Relaxed structures from a DFT study of one Li atom on free-standing monolayer 1T-ZrS2 with one S vacancy in the upper face

They can include metastable forms and reference structures, such as a clean host or a free molecule. Learned potentials proposed many of the starting structures, and made any amorphous part.

A slab (LiS31Zr16, net moment 1 μB), relaxed in r2SCAN+rVV10:
48
Lattice="14.7135 0 0 -7.3568 12.7423 0 0 0 17" pbc="T T F"
S 10.878 2.209 6.375
S 3.829 2.23 6.473
S 7.338 8.308 6.468
S 0.005 2.073 6.616
S 7.329 2.171 6.624
S -1.817 5.314 6.581
S 1.867 5.323 6.64
S 9.137 5.299 6.61
S -3.681 8.477 6.613
S 0.019 8.477 6.611
S 3.679 8.454 6.646
S -5.583 11.72 6.621
S -1.828 11.69 6.606
S 1.842 11.664 6.576
S 5.558 11.705 6.604
S 5.526 5.297 6.667
Zr 12.607 1.223 7.669
Zr 2.11 1.223 7.766
Zr 7.356 10.302 7.76
Zr 9.098 1.04 7.988
Zr 0.03 4.279 8.04
Zr 11.004 4.348 7.984
Zr -1.837 7.445 8.041
Zr -3.676 10.617 8.031
Zr -0.008 10.607 8.036
Zr 3.663 10.574 8.028
Zr 5.586 1.052 8.097
Zr 7.33 4.264 8.149
Zr 1.827 7.44 8.093
Zr 5.477 7.368 8.147
Zr 9.237 7.37 8.089
Zr 3.711 4.314 8.152
S 3.6 0.043 9.414
S 11.118 0.059 9.399
S 1.818 3.083 9.441
S 12.861 3.084 9.414
S 5.596 9.632 9.431
S 9.117 9.607 9.415
S 9.229 3.17 9.535
S -0.021 6.346 9.514
S -3.668 6.356 9.548
S -1.862 9.574 9.5
S 1.855 9.593 9.521
S 7.386 0.013 9.55
S 5.523 3.173 9.574
S 3.666 6.386 9.629
S 7.373 6.381 9.562
Li 11.043 2.11 10.625

A slab (LiS31Zr16, net moment 1 μB), relaxed in r2SCAN+rVV10:
48
Lattice="14.7135 0 0 -7.3568 12.7423 0 0 0 17" pbc="T T F"
S 3.838 2.217 6.386
S 10.879 2.217 6.364
S 7.357 8.315 6.358
S 3.676 8.405 6.436
S 1.763 11.729 6.432
S 5.61 11.74 6.435
S 0.005 2.065 6.535
S -1.853 5.31 6.548
S 1.855 5.293 6.525
S -3.686 8.483 6.547
S -0.003 8.49 6.521
S -5.567 11.718 6.53
S -1.848 11.707 6.52
S 7.333 2.162 6.565
S 5.537 5.271 6.559
S 9.168 5.293 6.563
Zr 7.368 10.312 7.645
Zr 3.649 10.602 7.621
Zr 2.115 1.225 7.678
Zr 12.614 1.232 7.654
Zr 1.831 7.392 7.949
Zr -0.039 10.633 7.936
Zr 5.584 1.069 8.045
Zr 9.101 1.086 7.995
Zr 0.008 4.248 7.973
Zr 3.717 4.307 8.045
Zr 10.998 4.32 8.02
Zr 5.489 7.339 7.993
Zr -1.827 7.443 7.952
Zr 9.235 7.368 8.015
Zr -3.675 10.625 7.967
Zr 7.344 4.244 8.078
S 3.588 0.046 9.346
S 12.875 3.07 9.34
S 1.945 9.625 9.347
S 9.092 9.624 9.332
S 5.525 9.66 9.263
S 3.766 12.703 9.265
S 1.833 3.085 9.353
S 0.013 6.362 9.416
S -1.841 9.579 9.414
S 5.515 3.186 9.515
S 9.212 3.165 9.469
S -3.667 6.383 9.498
S 3.674 6.424 9.495
S 7.345 6.403 9.465
S 0.038 12.718 9.492
Li 3.722 10.643 10.642

A slab (LiS31Zr16, net moment 1 μB), relaxed in r2SCAN+rVV10:
48
Lattice="14.7135 0 0 -7.3568 12.7423 0 0 0 17" pbc="T T F"
S 3.755 2.264 6.366
S 10.8 2.262 6.399
S 7.276 8.363 6.36
S -3.757 8.453 6.423
S -5.69 11.78 6.43
S -1.834 11.768 6.437
S -0.086 2.103 6.543
S -1.936 5.332 6.53
S -0.071 8.544 6.523
S 1.769 11.75 6.531
S 5.49 11.765 6.542
S 7.303 2.209 6.557
S 5.466 5.343 6.571
S 9.099 5.316 6.57
S 1.775 5.354 6.557
S 3.608 8.532 6.551
Zr 7.265 10.357 7.649
Zr -3.726 10.651 7.618
Zr 2.024 1.268 7.655
Zr 12.514 1.261 7.695
Zr -1.908 7.442 7.934
Zr 5.538 1.131 7.994
Zr -0.084 4.292 7.974
Zr 3.638 4.359 8.024
Zr 5.396 7.415 8.026
Zr 9.147 7.388 7.99
Zr 1.747 7.485 7.957
Zr -0.041 10.682 7.956
Zr 3.594 10.674 7.978
Zr 9.042 1.113 8.05
Zr 7.287 4.284 8.081
Zr 10.917 4.347 8.054
S 1.757 3.108 9.34
S -2.03 9.659 9.346
S 5.544 9.666 9.339
S 9.111 9.698 9.258
S -3.845 12.738 9.27
S 11.044 0.089 9.369
S 12.8 3.133 9.356
S -0.097 6.404 9.42
S 1.766 9.616 9.418
S 7.233 0.011 9.501
S 5.42 3.207 9.468
S 9.119 3.232 9.519
S 3.586 6.421 9.505
S 7.294 6.444 9.471
S 10.959 6.462 9.493
Li -3.803 10.692 10.64

A slab (LiS31Zr16, net moment 1 μB), relaxed in r2SCAN+rVV10:
48
Lattice="14.7135 0 0 -7.3568 12.7423 0 0 0 17" pbc="T T F"
Li 12.918 1.013 6.31
S 3.82 2.217 7.488
S 7.341 8.325 7.5
S 11.007 2.138 7.642
S -3.679 8.463 7.624
S -0.005 8.491 7.632
S -5.596 11.723 7.63
S -1.82 11.694 7.61
S 7.388 2.147 7.696
S -1.855 5.277 7.703
S 1.821 5.296 7.685
S 5.527 5.299 7.697
S 9.192 5.267 7.68
S 3.682 8.509 7.695
S 1.863 11.709 7.695
S -0.11 2.03 7.809
S 5.554 11.825 7.807
Zr 2.123 1.204 8.803
Zr 7.388 10.298 8.826
Zr -3.668 10.604 9.022
Zr 5.605 1.052 9.12
Zr 9.248 7.349 9.124
Zr -1.845 7.442 9.089
Zr 1.825 7.437 9.08
Zr -0.013 10.611 9.07
Zr 9.106 1.052 9.204
Zr 12.57 1.256 9.248
Zr 7.37 4.245 9.191
Zr -0.009 4.294 9.178
Zr 3.714 4.313 9.165
Zr 10.997 4.34 9.218
Zr 5.488 7.37 9.156
Zr 3.635 10.597 9.164
S 3.603 0.032 10.427
S 1.849 3.065 10.473
S -1.876 9.585 10.513
S 5.616 9.607 10.476
S 9.138 9.613 10.452
S 5.509 3.163 10.589
S 9.186 3.185 10.631
S -3.653 6.429 10.647
S -0.001 6.4 10.569
S 3.671 6.379 10.623
S 7.369 6.388 10.587
S 1.817 9.554 10.572
S -0.031 12.708 10.636
S -1.815 3.225 10.69
S 3.649 12.711 10.656

A slab (LiS31Zr16, net moment 1 μB), relaxed in r2SCAN+rVV10:
48
Lattice="14.7135 0 0 -7.3568 12.7423 0 0 0 17" pbc="T T F"
Li 5.423 9.54 6.392
S 10.872 2.198 7.421
S 3.838 2.221 7.461
S 7.306 8.365 7.472
S 0.002 2.038 7.588
S 7.348 2.147 7.64
S -1.855 5.325 7.568
S 1.866 5.33 7.598
S 9.149 5.307 7.597
S -3.694 8.502 7.598
S 0.009 8.502 7.597
S 3.69 8.494 7.632
S 5.572 11.644 7.618
S -1.835 11.69 7.625
S 1.847 11.676 7.647
S 5.533 5.325 7.666
S -5.607 11.698 7.676
Zr 12.603 1.24 8.732
Zr 2.119 1.224 8.76
Zr 7.392 10.296 8.901
Zr -0.017 4.249 8.983
Zr 10.984 4.331 9.048
Zr -1.855 7.437 9.021
Zr -0.02 10.612 9.049
Zr 5.597 1.06 9.118
Zr 9.12 1.071 9.09
Zr 3.709 4.323 9.115
Zr 7.362 4.256 9.138
Zr 1.788 7.414 9.065
Zr 9.26 7.358 9.089
Zr -3.677 10.611 9.069
Zr 3.637 10.628 9.141
Zr 5.488 7.356 9.189
S 3.597 0.057 10.427
S 11.149 0.072 10.422
S 1.821 3.098 10.394
S 12.875 3.096 10.378
S 9.225 3.187 10.525
S -0.015 6.325 10.476
S 1.843 9.544 10.532
S -1.85 9.551 10.498
S 5.582 9.604 10.493
S 9.166 9.573 10.492
S 5.513 3.187 10.555
S -3.641 6.369 10.56
S 3.648 6.378 10.608
S 7.381 6.375 10.568
S 0.015 12.733 10.583

A slab (LiS31Zr16, net moment 1 μB), relaxed in r2SCAN+rVV10:
48
Lattice="14.7135 0 0 -7.3568 12.7423 0 0 0 17" pbc="T T F"
Li 7.357 12.739 6.404
S 3.829 2.206 7.487
S 10.887 2.208 7.479
S 7.359 8.324 7.49
S -0.001 2.05 7.619
S -1.853 5.302 7.603
S 1.856 5.305 7.613
S -3.696 8.483 7.621
S 0.005 8.49 7.581
S 3.691 8.482 7.617
S -5.59 11.721 7.626
S -1.839 11.7 7.619
S 1.84 11.695 7.605
S 5.581 11.717 7.621
S 7.357 2.154 7.668
S 5.547 5.292 7.651
S 9.169 5.293 7.666
Zr 2.131 1.247 8.836
Zr 12.577 1.235 8.823
Zr 7.344 10.273 8.841
Zr -1.837 7.431 9.017
Zr 1.838 7.433 9.028
Zr 0.003 10.617 9.014
Zr 5.598 1.065 9.127
Zr 9.111 1.058 9.126
Zr 0.003 4.303 9.06
Zr 3.721 4.33 9.12
Zr 10.997 4.325 9.123
Zr 5.468 7.354 9.122
Zr 9.233 7.359 9.127
Zr -3.628 10.589 9.061
Zr 3.632 10.588 9.063
Zr 7.355 4.248 9.181
S 3.598 0.025 10.435
S 11.111 0.029 10.435
S 12.889 3.106 10.436
S 9.136 9.616 10.439
S 1.811 3.108 10.454
S -0.007 6.368 10.493
S -1.85 9.564 10.501
S 1.838 9.565 10.495
S 5.57 9.619 10.456
S 5.498 3.181 10.576
S 9.208 3.18 10.581
S -3.656 6.391 10.593
S 3.638 6.395 10.596
S 7.352 6.39 10.575
S -0.006 12.715 10.593

A slab (LiS31Zr16, net moment 1 μB), relaxed in r2SCAN+rVV10:
48
Lattice="14.7135 0 0 -7.3568 12.7423 0 0 0 17" pbc="T T F"
S -1.82 5.245 6.416
S 5.551 5.228 6.439
S 3.713 8.43 6.43
S 0.019 8.454 6.445
S 1.848 11.661 6.392
S 7.328 2.067 6.523
S 11.045 2.067 6.466
S 1.874 5.239 6.477
S 9.205 5.268 6.501
S 7.376 8.481 6.503
S 5.608 11.603 6.505
S 0.14 2.015 6.576
S 3.622 2.032 6.624
S -3.647 8.547 6.569
S -1.903 11.608 6.607
Zr 3.617 10.56 7.811
Zr 9.175 1.05 7.936
Zr 12.883 1.057 7.855
Zr 11.042 4.215 7.948
Zr -0.011 4.275 7.909
Zr -1.782 7.317 7.884
Zr 5.506 7.294 7.908
Zr 1.87 7.388 7.862
Zr 9.21 7.382 7.926
Zr 0.099 10.584 7.884
Zr 5.532 1.032 8.021
Zr 7.375 4.217 7.977
Zr 3.745 4.288 7.952
Zr 7.117 10.38 8.093
Zr -3.38 10.41 8.237
Zr 1.877 1.341 8.268
S 12.893 3.133 9.349
S 1.88 9.508 9.332
S -5.528 9.599 9.318
S 9.226 3.14 9.402
S 5.542 3.165 9.429
S -3.649 6.327 9.374
S 0.037 6.347 9.362
S 7.375 6.344 9.4
S 3.675 6.367 9.402
S 7.37 12.633 9.378
S -3.732 12.651 9.411
S 0.052 12.684 9.404
S 3.704 12.687 9.368
S -1.657 9.422 9.539
S 5.402 9.492 9.524
S 1.84 3.319 9.58
Li 5.48 11.71 10.608
